Relaxed point defects in Ag5Ba2LaSe6 (C2/m)

Each is one defect in a periodic cell, named by the atoms that it adds and removes. Nearby atoms may have rearranged, and its site needn't be the most stable one. Unless it was free, the lattice is the bulk crystal's, which may come from another functional.

One Se vacancy (Ag20Ba8La4Se23, charge +2), loosely relaxed in r2SCAN+rVV10:
55
Lattice="-7.1639 6.6258 -0.0486 0.6693 0 -11.471 -7.1639 -11.043 -0.0486" pbc="T T T"
Ag -6.497 -6.642 -11.508
Ag -8.479 -4.423 -11.53
Ag -6.496 -2.207 -11.497
Ag -8.416 -8.927 -11.122
Ag -1.181 -2.203 -11.11
Ag -8.394 0.077 -11.126
Se -4.194 -2.214 -10.458
Se -4.212 -6.623 -10.437
Se -11.268 -4.41 -10.422
Se -4.231 2.17 -10.417
Ag -6.139 -6.954 -8.689
Ag -13.463 -4.358 -8.701
Ag -6.098 -1.799 -8.699
Se -7.901 -8.79 -8.567
Se -7.918 -0.01 -8.562
Ag -6.31 2.148 -8.638
Se -7.757 4.428 -8.613
Ba -10.442 -6.719 -8.247
Ba -3.073 -4.38 -8.221
Ba -10.316 -2.176 -8.222
Ba -3.038 -0.006 -8.193
Se -4.887 -6.572 -6.4
Se -12.032 -4.392 -6.424
Se -4.895 -2.244 -6.399
Se -4.869 2.175 -6.351
La -6.857 -8.833 -5.754
La -6.847 0.013 -5.759
La -6.839 4.406 -5.768
La -6.748 -4.42 -5.576
Se -8.819 -6.559 -5.28
Se -8.812 -2.278 -5.263
Se -1.662 -0.009 -5.154
Se -8.847 2.208 -5.217
Ba -10.638 -4.428 -3.389
Ba -10.577 0.014 -3.367
Ba -3.401 -2.199 -3.281
Ba -3.45 2.18 -3.317
Ag -7.435 -6.652 -2.965
Se -5.871 -0.029 -2.958
Ag -7.394 2.193 -2.966
Se -5.858 -8.815 -2.949
Se -5.89 -4.427 -2.893
Ag -7.421 -2.195 -2.95
Ag -0.192 0.001 -2.903
Se -5.861 4.397 -2.935
Se -9.426 -6.716 -1.127
Se -9.428 -2.124 -1.121
Se -2.22 -0.016 -1.096
Se -9.446 2.223 -1.15
Ag -12.355 -2.228 -0.47
Ag -5.223 -4.421 -0.37
Ag -5.195 0.001 -0.442
Ag -5.189 4.41 -0.394
Ag -14.233 -4.431 -0.108
Ag -7.145 2.217 -0.083

One Se vacancy (Ag20Ba8La4Se23, charge -2), loosely relaxed in r2SCAN+rVV10:
55
Lattice="-7.1639 6.6258 -0.0486 0.6693 0 -11.471 -7.1639 -11.043 -0.0486" pbc="T T T"
Ag 0.328 0.133 -11.455
Ag -8.368 0.018 -11.229
Ag -8.673 -8.819 -11.12
Ag -11.738 -5.785 -11.12
Ag -11.649 -3.013 -11.15
Ag -1.345 -2.127 -11.123
Ag -9.306 -4.466 -11.015
Se -4.122 -6.859 -10.495
Se -4.196 -2.224 -10.478
Se -4.244 2.513 -10.49
Ag -13.176 -4.39 -8.999
Ag -6.203 -6.682 -8.747
Se -7.677 -4.443 -8.697
Ag -6.243 -2.219 -8.682
Se -7.733 0.03 -8.656
Ag -6.279 2.29 -8.671
Se -7.827 -8.833 -8.56
Se -7.883 4.437 -8.581
Ba -3.078 -4.466 -8.295
Ba -10.094 -2.251 -8.261
Ba -3.091 0.055 -8.274
Ba -10.122 -6.573 -8.23
Se -12.01 -4.419 -6.566
Se -4.809 -6.642 -6.384
Se -4.823 -2.204 -6.4
Se -4.848 2.228 -6.386
La -6.793 -8.846 -5.77
La -6.797 -4.438 -5.824
La -6.817 0 -5.805
La -6.836 4.439 -5.785
Se -8.817 2.185 -5.26
Se -8.776 -6.61 -5.215
Se -8.795 -2.246 -5.237
Se -1.646 0.021 -5.197
Ba -3.431 -2.217 -3.371
Ba -10.552 -4.452 -3.287
Ba -10.551 -0.053 -3.317
Ba -3.43 2.308 -3.303
Ag -7.305 -6.667 -2.982
Se -5.793 -4.435 -2.978
Ag -7.37 -2.235 -2.983
Se -5.877 0.008 -3.005
Ag -7.37 2.251 -3.001
Se -5.778 -8.884 -2.933
Ag -0.236 0.022 -2.855
Se -5.863 4.452 -2.927
Se -2.536 0.018 -1.272
Se -9.433 2.239 -1.172
Se -9.261 -6.591 -1.122
Se -9.368 -2.251 -1.128
Ag -5.28 -4.595 -0.364
Ag -5.295 0.164 -0.374
Ag -6.953 -7.383 -0.252
Ag -7.076 -2.179 -0.154
Ag -7.129 2.495 -0.161

One Se vacancy (Ag20Ba8La4Se23, charge +1, atomic moments summing to 0.5 μB), relaxed in r2SCAN+rVV10:
55
Lattice="-7.1639 6.6258 -0.0486 0.6693 0 -11.471 -7.1639 -11.043 -0.0486" pbc="T T T"
Ag -6.453 -6.601 -11.511
Ag -8.402 -8.838 -11.208
Ag -8.454 -0.005 -11.206
Ag -1.276 -2.214 -11.13
Ag -8.05 -4.412 -10.607
Se -11.283 -4.404 -10.461
Se -4.219 2.174 -10.458
Se -4.223 -6.613 -10.388
Se -4.213 -2.222 -10.389
Se -7.734 -8.648 -8.657
Ag -6.515 -6.034 -8.707
Ag -13.442 -4.318 -8.714
Ag -6.498 -2.762 -8.712
Se -7.75 -0.184 -8.669
Ag -6.311 2.103 -8.654
Se -7.721 4.431 -8.652
Ba -10.364 -6.686 -8.284
Ba -10.364 -2.155 -8.259
Ba -3.04 0.008 -8.255
Ba -2.998 -4.431 -8.246
Se -4.946 -6.554 -6.483
Se -4.929 -2.285 -6.494
Se -12.04 -4.388 -6.413
Se -4.861 2.185 -6.377
La -6.876 -8.807 -5.807
La -6.841 -0.033 -5.835
La -6.834 4.412 -5.792
La -6.809 -4.413 -5.616
Se -8.848 -6.579 -5.226
Se -8.852 -2.245 -5.239
Se -1.665 0.003 -5.186
Se -8.819 2.177 -5.248
Ba -10.559 -0.031 -3.358
Ba -10.628 -4.415 -3.323
Ba -3.392 -2.212 -3.347
Ba -3.423 2.226 -3.265
Se -5.885 -8.796 -2.96
Se -5.852 -0.045 -2.999
Ag -7.355 2.172 -2.998
Ag -7.478 -6.622 -2.911
Se -5.871 -4.422 -2.915
Ag -7.457 -2.207 -2.927
Ag -0.204 0.017 -2.924
Se -5.874 4.406 -2.949
Se -9.413 2.204 -1.2
Se -2.232 -0.002 -1.107
Se -9.421 -6.505 -1.019
Se -9.418 -2.321 -1.04
Ag -12.34 -2.186 -0.468
Ag -5.101 -4.413 -0.404
Ag -5.22 -0.053 -0.448
Ag -5.18 4.423 -0.406
Ag -14.258 -4.416 -0.108
Ag -7.115 -2.237 -0.051
Ag -7.157 2.198 -0.078

One Se vacancy (Ag20Ba8La4Se23, charge -1, atomic moments summing to 0.5 μB), loosely relaxed in r2SCAN+rVV10:
55
Lattice="-7.1639 6.6258 -0.0486 0.6693 0 -11.471 -7.1639 -11.043 -0.0486" pbc="T T T"
Ag -11.569 -2.967 -11.257
Ag -11.68 -5.817 -11.202
Ag -8.401 0.013 -11.212
Ag -8.663 -8.835 -11.109
Ag -1.329 -2.134 -11.115
Ag -9.196 -4.473 -11.036
Se -4.161 -6.851 -10.481
Se -4.234 -2.225 -10.495
Se -4.252 2.506 -10.507
Ag -13.05 -4.388 -9.046
Ag -6.239 -6.652 -8.726
Se -7.753 -4.437 -8.692
Ag -6.266 -2.232 -8.668
Ag -6.267 2.286 -8.656
Se -7.77 -8.877 -8.597
Se -7.738 0.035 -8.649
Se -7.808 4.485 -8.615
Ba -3.054 -4.433 -8.302
Ba -3.091 0.045 -8.281
Ba -10.12 -6.633 -8.211
Ba -10.117 -2.214 -8.231
Se -11.987 -4.42 -6.569
Se -4.824 -6.626 -6.388
Se -4.825 -2.206 -6.405
Se -4.838 2.222 -6.372
La -6.795 -8.856 -5.771
La -6.797 -4.42 -5.824
La -6.808 0.005 -5.802
La -6.829 4.439 -5.781
Se -8.811 2.196 -5.257
Se -8.774 -6.623 -5.214
Se -8.797 -2.229 -5.217
Se -1.646 0.018 -5.195
Ba -3.428 -2.205 -3.361
Ba -10.571 -4.446 -3.331
Ba -10.567 -0.039 -3.323
Ba -3.443 2.277 -3.288
Ag -7.315 -6.65 -2.978
Se -5.811 -4.429 -2.981
Ag -7.377 -2.244 -2.952
Se -5.894 0.003 -2.981
Ag -7.375 2.26 -2.988
Se -5.804 -8.871 -2.917
Ag -0.233 0.02 -2.882
Se -5.859 4.453 -2.918
Se -2.485 0.013 -1.21
Se -9.452 2.235 -1.166
Se -9.327 -6.601 -1.124
Se -9.45 -2.258 -1.116
Ag -5.265 -4.582 -0.37
Ag -5.314 0.121 -0.369
Ag -7.008 -7.253 -0.224
Ag -7.164 -2.238 -0.104
Ag -7.16 2.403 -0.132
Ag -0.247 0.143 -0.027

One Ag vacancy (Ag19Ba8La4Se24, charge -1), loosely relaxed in r2SCAN+rVV10:
55
Lattice="-7.1639 6.6258 -0.0486 0.6693 0 -11.471 -7.1639 -11.043 -0.0486" pbc="T T T"
Ag -6.531 -6.601 -11.491
Ag -6.551 -2.277 -11.483
Ag 0.661 -0.012 -11.464
Ag -8.431 -8.825 -11.163
Ag -8.426 -0.01 -11.17
Ag -1.302 -2.21 -11.082
Se -11.398 -4.42 -10.479
Se -4.251 -6.626 -10.406
Se -4.26 -2.215 -10.405
Se -4.229 2.193 -10.421
Ag -13.424 -4.425 -8.671
Se -7.818 -8.848 -8.597
Ag -6.325 -6.592 -8.615
Se -7.83 -4.409 -8.642
Ag -6.328 -2.233 -8.609
Se -7.819 0.027 -8.604
Ag -6.288 2.23 -8.624
Se -7.835 4.426 -8.585
Ba -10.21 -6.601 -8.304
Ba -10.221 -2.23 -8.304
Ba -3.112 -4.419 -8.216
Ba -3.094 -0.002 -8.215
Se -4.84 -6.63 -6.36
Se -11.988 -4.421 -6.395
Se -4.843 -2.196 -6.354
Se -4.839 2.217 -6.364
La -6.81 -8.839 -5.789
La -6.851 -4.415 -5.823
La -6.83 -0.006 -5.79
La -6.808 4.427 -5.783
Se -8.808 -6.641 -5.213
Se -8.813 -2.2 -5.213
Se -1.641 -0.011 -5.171
Se -8.806 2.212 -5.22
Ba -10.533 -4.415 -3.284
Ba -3.42 -2.21 -3.319
Ba -10.573 -0.009 -3.344
Ba -3.385 2.208 -3.294
Se -5.838 -8.854 -2.977
Se -5.85 -4.423 -2.956
Se -5.837 0 -2.98
Ag -7.365 2.21 -2.954
Se -5.83 4.407 -2.97
Ag -7.382 -6.644 -2.921
Ag -7.393 -2.204 -2.917
Ag -0.204 -0.014 -2.897
Se -9.425 2.229 -1.154
Se -9.438 -6.623 -1.137
Se -9.454 -2.207 -1.133
Se -2.275 -0.018 -1.103
Ag -12.33 -2.214 -0.474
Ag -5.217 -4.425 -0.412
Ag -5.272 -0.021 -0.416
Ag -5.115 4.435 -0.428
Ag -7.156 2.243 -0.057

One Ba vacancy (Ag20Ba7La4Se24, charge -2), relaxed in r2SCAN+rVV10:
55
Lattice="-7.1639 6.6258 -0.0486 0.6693 0 -11.471 -7.1639 -11.043 -0.0486" pbc="T T T"
Ag -6.476 -2.194 -11.517
Ag -8.425 -8.778 -11.186
Ag -8.425 -4.413 -11.163
Ag -8.422 -0.047 -11.181
Ag -1.279 -2.21 -11.118
Se -11.392 -4.419 -10.46
Se -4.216 -6.636 -10.403
Se -4.218 -2.214 -10.398
Se -4.239 2.212 -10.415
Ag -13.447 -4.431 -8.651
Se -7.825 -8.852 -8.611
Ag -6.304 -6.641 -8.624
Se -7.813 -4.402 -8.592
Ag -6.299 -2.188 -8.607
Se -7.821 0.029 -8.607
Ag -6.297 2.231 -8.629
Se -7.851 4.414 -8.596
Ba -10.229 -6.611 -8.271
Ba -3.108 -4.428 -8.19
Ba -10.254 -2.218 -8.245
Ba -3.086 0.005 -8.208
Se -4.85 -6.606 -6.363
Se -11.995 -4.437 -6.43
Se -4.845 -2.222 -6.353
Se -4.827 2.234 -6.377
La -6.82 0.003 -5.779
La -6.793 4.449 -5.752
La -6.785 -8.859 -5.75
La -6.929 -4.431 -5.717
Se -8.777 -6.686 -5.28
Se -8.779 -2.154 -5.253
Se -1.675 -0.004 -5.172
Se -8.821 2.197 -5.224
Ba -10.59 -0.124 -3.369
Ba -3.399 -2.22 -3.317
Ba -3.393 2.35 -3.319
Se -5.873 -8.851 -2.95
Ag -7.39 -6.655 -2.976
Se -5.813 -4.437 -2.963
Ag -7.376 -2.229 -2.969
Se -5.807 0.007 -2.974
Ag -7.369 2.223 -2.966
Se -5.89 4.414 -2.957
Ag -0.215 0.003 -2.907
Se -9.42 -6.581 -1.157
Se -9.396 -2.229 -1.167
Se -9.451 2.191 -1.162
Se -2.289 0.016 -1.107
Ag -12.331 -2.231 -0.498
Ag -5.167 4.441 -0.456
Ag -5.231 -4.427 -0.41
Ag -5.207 0.006 -0.421
Ag -7.168 -11.033 -0.051
Ag -7.144 -6.657 -0.062
Ag -7.167 2.226 -0.073

One La vacancy (Ag20Ba8La3Se24, charge -3), relaxed in r2SCAN+rVV10:
55
Lattice="-7.1639 6.6258 -0.0486 0.6693 0 -11.471 -7.1639 -11.043 -0.0486" pbc="T T T"
Ag -8.435 -4.428 -11.174
Ag -8.447 -8.829 -11.142
Ag -1.222 -2.192 -11.149
Ag -8.508 -0.018 -11.134
Se -4.238 -6.623 -10.383
Se -11.368 -4.418 -10.437
Se -4.208 -2.187 -10.409
Se -4.258 2.197 -10.392
Se -7.775 -8.824 -8.655
Ag -13.474 -4.396 -8.606
Se -7.875 -4.331 -8.61
Ag -6.288 -2.181 -8.62
Se -7.894 -0.027 -8.583
Ag -6.322 2.146 -8.617
Se -7.805 4.391 -8.636
Ag -6.361 -6.594 -8.549
Ba -10.172 -6.642 -8.217
Ba -3.101 -4.401 -8.196
Ba -2.965 0.034 -8.166
Ba -10.513 -2.208 -8.088
Se -4.787 -6.442 -6.381
Se -11.954 -4.561 -6.425
Se -4.85 -2.178 -6.373
Se -4.825 2.168 -6.388
La -6.851 -4.474 -5.79
La -6.826 0.005 -5.788
La -6.796 4.472 -5.787
Se -8.858 -6.475 -5.202
Se -8.822 -2.17 -5.191
Se -8.804 2.181 -5.203
Se -1.701 -0.178 -5.147
Ba -3.142 2.219 -3.49
Ba -10.644 -4.403 -3.408
Ba -10.687 -0.029 -3.414
Ba -3.385 -2.225 -3.332
Ag -7.339 -6.645 -3.021
Ag -7.329 -2.143 -2.96
Se -5.756 0.031 -2.994
Ag -0.129 -0.03 -2.979
Ag -7.362 2.185 -2.96
Se -5.776 4.335 -2.965
Se -5.877 -8.843 -2.924
Se -5.847 -4.387 -2.942
Se -9.447 -6.621 -1.189
Se -9.394 -2.195 -1.186
Se -9.442 2.189 -1.17
Se -2.25 0.001 -1.147
Ag -12.369 -2.21 -0.486
Ag -5.264 -4.431 -0.381
Ag -5.143 0.02 -0.442
Ag -5.22 4.43 -0.4
Ag -7.142 -11.003 -0.056
Ag -7.178 -6.661 -0.051
Ag -7.174 2.171 -0.06
Ag -7.146 -2.169 -0.048

One La vacancy (Ag20Ba8La3Se24, charge -2, atomic moments summing to 0.7 μB), loosely relaxed in r2SCAN+rVV10:
55
Lattice="-7.1639 6.6258 -0.0486 0.6693 0 -11.471 -7.1639 -11.043 -0.0486" pbc="T T T"
Ag -6.513 -6.662 -11.503
Ag -6.48 -2.16 -11.515
Ag -8.432 -4.424 -11.173
Ag -1.224 -2.204 -11.161
Ag -8.434 -8.864 -11.115
Ag -8.515 -0.013 -11.136
Se -11.363 -4.4 -10.473
Se -4.234 -6.629 -10.389
Se -4.209 -2.181 -10.412
Se -4.246 2.204 -10.411
Se -7.779 4.415 -8.658
Se -7.71 -8.83 -8.647
Ag -13.427 -4.398 -8.633
Se -7.858 -4.35 -8.614
Ag -6.29 -2.187 -8.622
Se -7.871 -0.024 -8.594
Ag -6.313 2.158 -8.628
Ag -6.341 -6.583 -8.546
Ba -10.164 -6.664 -8.244
Ba -3.077 -4.381 -8.197
Ba -2.993 0.031 -8.158
Ba -10.476 -2.189 -8.076
Se -4.806 -6.45 -6.365
Se -11.937 -4.566 -6.434
Se -4.865 -2.179 -6.37
Se -4.843 2.175 -6.386
La -6.838 -4.455 -5.783
La -6.825 0 -5.788
La -6.814 4.461 -5.793
Se -8.876 -6.473 -5.194
Se -8.807 -2.175 -5.193
Se -1.683 -0.168 -5.161
Se -8.787 2.181 -5.208
Ba -3.176 2.192 -3.501
Ba -10.65 -4.375 -3.382
Ba -10.655 -0.03 -3.42
Ba -3.409 -2.239 -3.332
Ag -7.388 -6.642 -2.996
Se -5.78 0.027 -2.982
Ag -0.146 -0.04 -2.982
Ag -7.361 2.19 -2.957
Se -5.792 4.352 -2.963
Se -5.941 -8.835 -2.932
Se -5.872 -4.412 -2.921
Ag -7.34 -2.156 -2.948
Se -9.453 -6.641 -1.154
Se -9.406 -2.201 -1.165
Se -9.442 2.185 -1.166
Se -2.254 0.006 -1.14
Ag -12.38 -2.176 -0.511
Ag -5.264 -4.418 -0.369
Ag -5.137 0.017 -0.441
Ag -5.223 4.425 -0.404
Ag -7.138 -11.004 -0.076
Ag -7.172 2.162 -0.063

One interstitial Se atom (Ag20Ba8La4Se25, charge -2), loosely relaxed in r2SCAN+rVV10:
57
Lattice="-7.1639 6.6258 -0.0486 0.6693 0 -11.471 -7.1639 -11.043 -0.0486" pbc="T T T"
Ag -6.442 2.285 -11.502
Ag -6.341 -6.705 -11.439
Ag -8.273 -8.863 -11.204
Ag -8.17 -0.086 -11.243
Ag -1.203 -2.182 -11.111
Ag -8.47 -4.481 -10.9
Se -10.923 -0.252 -10.906
Se -3.82 -1.906 -10.572
Se -11.43 -4.494 -10.431
Se -4.191 2.23 -10.389
Se -5.891 -4.424 -9.908
Ag -13.496 -4.402 -8.666
Se -7.876 -8.826 -8.605
Ag -6.616 -2.258 -8.594
Se -7.871 0.024 -8.599
Ag -6.286 2.16 -8.613
Se -7.774 4.4 -8.573
Ag -6.689 -6.499 -8.518
Ba -3.136 -4.403 -8.384
Ba -10.535 -2.074 -8.308
Ba -10.461 -6.697 -8.151
Ba -3.115 -0.009 -8.189
Se -8.588 -4.37 -8.095
Se -4.954 -6.569 -6.388
Se -4.912 -2.194 -6.429
Se -12.134 -4.408 -6.338
Se -4.92 2.165 -6.291
La -6.875 -8.811 -5.788
La -6.922 -4.378 -5.785
La -6.92 -0.03 -5.793
La -6.898 4.404 -5.759
Se -1.701 -0.003 -5.178
Se -8.89 2.199 -5.225
Se -8.85 -6.68 -5.12
Se -8.894 -2.142 -5.136
Ba -10.545 -4.438 -3.316
Ba -3.429 -2.209 -3.303
Ba -3.412 2.227 -3.276
Ba -10.553 -0.054 -3.176
Se -5.759 -4.462 -3.064
Se -5.809 -8.861 -3.04
Ag -7.282 -2.253 -2.958
Se -5.813 0.009 -3.033
Ag -0.173 0.001 -2.969
Ag -7.351 2.208 -3.013
Se -5.827 4.41 -2.975
Ag -7.338 -6.637 -2.874
Se -9.223 -2.382 -1.163
Se -2.184 0.049 -1.211
Se -9.316 2.234 -1.189
Se -9.383 -6.635 -1.104
Ag -5.052 -4.431 -0.578
Ag -12.468 -2.398 -0.529
Ag -5.246 0.14 -0.501
Ag -5.102 4.396 -0.457
Ag -6.9 -2.171 -0.066
Ag -7.137 6.511 -0.094

One interstitial Se atom (Ag20Ba8La4Se25, charge -1, atomic moments summing to 0.7 μB), relaxed in r2SCAN+rVV10:
57
Lattice="-7.1639 6.6258 -0.0486 0.6693 0 -11.471 -7.1639 -11.043 -0.0486" pbc="T T T"
Ag -6.35 -6.785 -11.482
Ag -6.446 2.359 -11.499
Ag -8.125 -0.029 -11.252
Ag -8.337 -8.884 -11.195
Ag -1.314 -2.181 -11.089
Ag -8.415 -4.449 -10.977
Se -10.904 -0.17 -10.96
Se -3.991 -1.934 -10.495
Se -11.434 -4.462 -10.436
Se -4.197 2.242 -10.392
Se -5.845 -4.675 -9.914
Ag -13.49 -4.418 -8.663
Se -7.898 -8.861 -8.6
Ag -6.502 -2.339 -8.619
Se -7.816 -0.014 -8.62
Ag -6.292 2.177 -8.617
Se -7.798 4.407 -8.586
Ag -6.615 -6.652 -8.448
Ba -3.091 -4.414 -8.303
Ba -10.507 -2.053 -8.316
Ba -10.423 -6.668 -8.175
Se -8.441 -4.311 -8.204
Ba -3.131 -0.001 -8.167
Se -12.094 -4.394 -6.366
Se -4.904 -2.217 -6.419
Se -4.93 -6.58 -6.349
Se -4.906 2.189 -6.311
La -6.88 -8.824 -5.771
La -6.898 -0.027 -5.794
La -6.873 4.417 -5.772
La -6.905 -4.378 -5.745
Se -8.855 -6.651 -5.15
Se -8.892 -2.142 -5.154
Se -1.693 -0.009 -5.172
Se -8.865 2.197 -5.229
Ba -10.558 -4.419 -3.332
Ba -3.437 -2.205 -3.346
Ba -3.414 2.22 -3.285
Ba -10.585 -0.033 -3.212
Se -5.837 -8.857 -3.02
Se -5.817 -4.429 -2.987
Ag -7.341 -2.211 -2.96
Se -5.822 0.005 -3.02
Ag -7.32 2.221 -3.025
Se -5.828 4.426 -2.975
Ag -7.363 -6.629 -2.902
Ag -0.205 -0.003 -2.937
Se -2.236 0.013 -1.18
Se -9.303 2.264 -1.221
Se -9.394 -6.643 -1.106
Se -9.301 -2.335 -1.138
Ag -4.923 -4.307 -0.533
Ag -12.464 -2.388 -0.518
Ag -5.312 0.134 -0.473
Ag -5.092 4.422 -0.458
Ag -6.989 -2.238 -0.073
Ag -7.168 6.497 -0.076

One interstitial Ba atom (Ag20Ba9La4Se24, charge +2), loosely relaxed in r2SCAN+rVV10:
57
Lattice="-7.1639 6.6258 -0.0486 0.6693 0 -11.471 -7.1639 -11.043 -0.0486" pbc="T T T"
Ba -6.45 -4.4 -11.505
Ag -3.214 -3.654 -11.49
Ag -6.45 1.935 -11.396
Ag -9.683 -4.984 -11.345
Ag -7.939 4.385 -11.199
Ag -8.881 -0.071 -11.038
Ag -1.64 2.045 -11.029
Se -4.387 -6.598 -10.441
Se -4.614 -1.947 -10.383
Se -4.281 2.416 -10.264
Se -11.732 -4.326 -10.107
Se -7.902 -8.797 -8.586
Ag -6.327 -6.644 -8.578
Se -7.924 -4.469 -8.64
Se -7.835 -0.012 -8.61
Se -7.925 4.355 -8.583
Ag -6.441 -2.289 -8.492
Ag -6.374 2.187 -8.495
Ag -13.795 -4.434 -8.391
Ba -10.279 -2.168 -8.168
Ba -10.3 -6.608 -8.074
Ba -3.131 -4.447 -8.103
Ba -3.138 0.007 -8.139
Se -4.881 -6.661 -6.322
Se -12.068 -4.415 -6.338
Se -4.863 -2.235 -6.347
Se -4.877 2.194 -6.289
La -6.831 -4.451 -5.787
La -6.834 -0.038 -5.783
La -6.861 -8.855 -5.742
La -6.852 4.393 -5.741
Se -8.81 -6.648 -5.166
Se -8.816 -2.252 -5.217
Se -1.66 -0.032 -5.152
Se -8.801 2.146 -5.192
Ba -10.578 -4.46 -3.414
Ba -3.358 -2.272 -3.38
Ba -10.58 -0.115 -3.38
Ba -3.386 2.163 -3.327
Ag -7.257 -2.317 -3.114
Ag -7.147 2.185 -3.101
Ag -7.264 -6.573 -3.02
Ag -0.137 -0.033 -2.979
Se -5.722 -4.45 -2.937
Se -5.78 -0.06 -2.906
Se -5.797 4.407 -2.892
Se -5.858 -8.876 -2.837
Se -9.176 1.968 -1.311
Se -9.245 -6.781 -1.185
Se -9.248 -2.329 -1.201
Se -2.196 -0.171 -1.165
Ag -7.095 -0.916 -0.62
Ag -6.988 -7.807 -0.375
Ag -11.718 -2.383 -0.339
Ag -4.654 0.333 -0.345
Ag -5.628 4.514 -0.289
Ag -7.192 -10.726 -0.087

One interstitial La atom (Ag20Ba8La5Se24, charge +3), relaxed in r2SCAN+rVV10:
57
Lattice="-7.1639 6.6258 -0.0486 0.6693 0 -11.471 -7.1639 -11.043 -0.0486" pbc="T T T"
La -6.46 -4.393 -11.506
Ag -6.415 1.953 -11.39
Ag -0.92 -2.318 -11.183
Ag -9.548 -4.817 -11.129
Ag -8.838 -0.013 -11.054
Ag -1.665 2.008 -11.019
Se -4.41 -6.449 -10.542
Se -4.638 -2.117 -10.495
Se -4.262 2.422 -10.256
Se -11.78 -4.268 -10.147
Se -7.868 -4.467 -8.769
Se -7.897 -8.789 -8.577
Ag -6.306 -6.66 -8.627
Se -7.831 -0.027 -8.624
Se -7.902 4.37 -8.616
Ag -6.403 -2.282 -8.533
Ag -6.375 2.19 -8.486
Ag -13.778 -4.429 -8.371
Ba -10.292 -2.157 -8.19
Ba -3.146 -0.023 -8.17
Ba -10.308 -6.598 -8.07
Ba -3.098 -4.419 -8.106
Se -4.881 -2.255 -6.356
Se -4.88 -6.633 -6.343
Se -12.052 -4.399 -6.326
Se -4.869 2.184 -6.284
La -6.828 -4.454 -5.782
La -6.834 -0.04 -5.787
La -6.859 -8.842 -5.736
La -6.852 4.401 -5.747
Se -8.829 -2.274 -5.216
Se -1.667 -0.015 -5.157
Se -8.802 2.14 -5.205
Se -8.797 -6.62 -5.14
Ba -10.596 -4.471 -3.375
Ba -3.36 -2.275 -3.387
Ba -10.562 -0.111 -3.377
Ba -3.373 2.192 -3.283
Ag -7.091 2.188 -3.165
Ag -7.328 -2.333 -3.088
Ag -7.283 -6.601 -2.953
Ag -0.131 -0.026 -2.995
Se -5.783 -0.079 -2.917
Se -5.793 4.418 -2.874
Se -5.849 -8.862 -2.83
Se -5.779 -4.444 -2.801
Se -9.089 1.977 -1.363
Se -2.225 -0.18 -1.176
Se -9.208 -6.654 -1.072
Se -9.198 -2.428 -1.046
Ag -7.075 -0.904 -0.653
Ag -11.781 -2.336 -0.43
Ag -4.656 0.324 -0.326
Ag -5.545 4.567 -0.269
Ag -7.063 -7.799 -0.193
Ag -7.218 -10.746 -0.143
Ag -3.982 -3.952 -0.111

One interstitial La atom (Ag20Ba8La5Se24, charge +2, atomic moments summing to 0.6 μB), loosely relaxed in r2SCAN+rVV10:
57
Lattice="-7.1639 6.6258 -0.0486 0.6693 0 -11.471 -7.1639 -11.043 -0.0486" pbc="T T T"
Ag -6.397 1.932 -11.457
Ag -6.459 -7.771 -11.413
Ag -3.259 -3.978 -11.45
Ag -9.511 -4.636 -11.196
Ag -8.008 4.314 -11.209
Ag -8.8 0.104 -11.056
Ag -1.71 1.997 -11.039
Se -4.381 -6.435 -10.541
Se -4.642 -2.096 -10.503
Se -4.267 2.44 -10.282
Se -11.77 -4.459 -10.121
Se -7.86 -4.456 -8.774
Ag -6.325 -6.67 -8.625
Se -7.863 -0.033 -8.601
Se -7.923 4.357 -8.598
Se -7.923 -8.81 -8.544
Ag -6.398 -2.27 -8.544
Ag -6.374 2.174 -8.519
Ag -13.783 -4.437 -8.383
Ba -10.332 -2.181 -8.254
Ba -3.154 -0.018 -8.181
Ba -10.28 -6.62 -8.061
Ba -3.098 -4.439 -8.064
Se -4.884 -6.637 -6.351
Se -4.879 -2.263 -6.361
Se -12.038 -4.415 -6.343
Se -4.869 2.169 -6.294
La -6.85 -4.457 -5.784
La -6.835 -0.046 -5.791
La -6.827 4.397 -5.76
La -6.848 -8.866 -5.742
Se -8.833 -2.264 -5.234
Se -8.792 2.145 -5.191
Se -8.787 -6.638 -5.123
Se -1.659 -0.04 -5.15
Ba -10.574 -4.454 -3.389
Ba -3.383 -2.275 -3.399
Ba -10.561 -0.11 -3.363
Ba -3.337 2.176 -3.251
Ag -7.055 2.175 -3.158
Ag -7.353 -2.32 -3.069
Se -5.765 -0.093 -2.957
Ag -0.123 -0.034 -2.969
Se -5.801 -8.876 -2.924
Ag -7.284 -6.655 -2.893
Se -5.751 4.408 -2.921
Se -5.802 -4.454 -2.83
Se -9.101 2.081 -1.411
Se -2.218 -0.249 -1.177
Se -9.184 -6.603 -1.033
Se -9.237 -2.362 -1.021
Ag -7.089 -0.878 -0.636
Ag -11.936 -2.426 -0.493
Ag -4.642 0.302 -0.332
Ag -5.629 4.57 -0.325
Ag -7.212 -10.626 -0.136
La -7.098 -4.379 -0.054
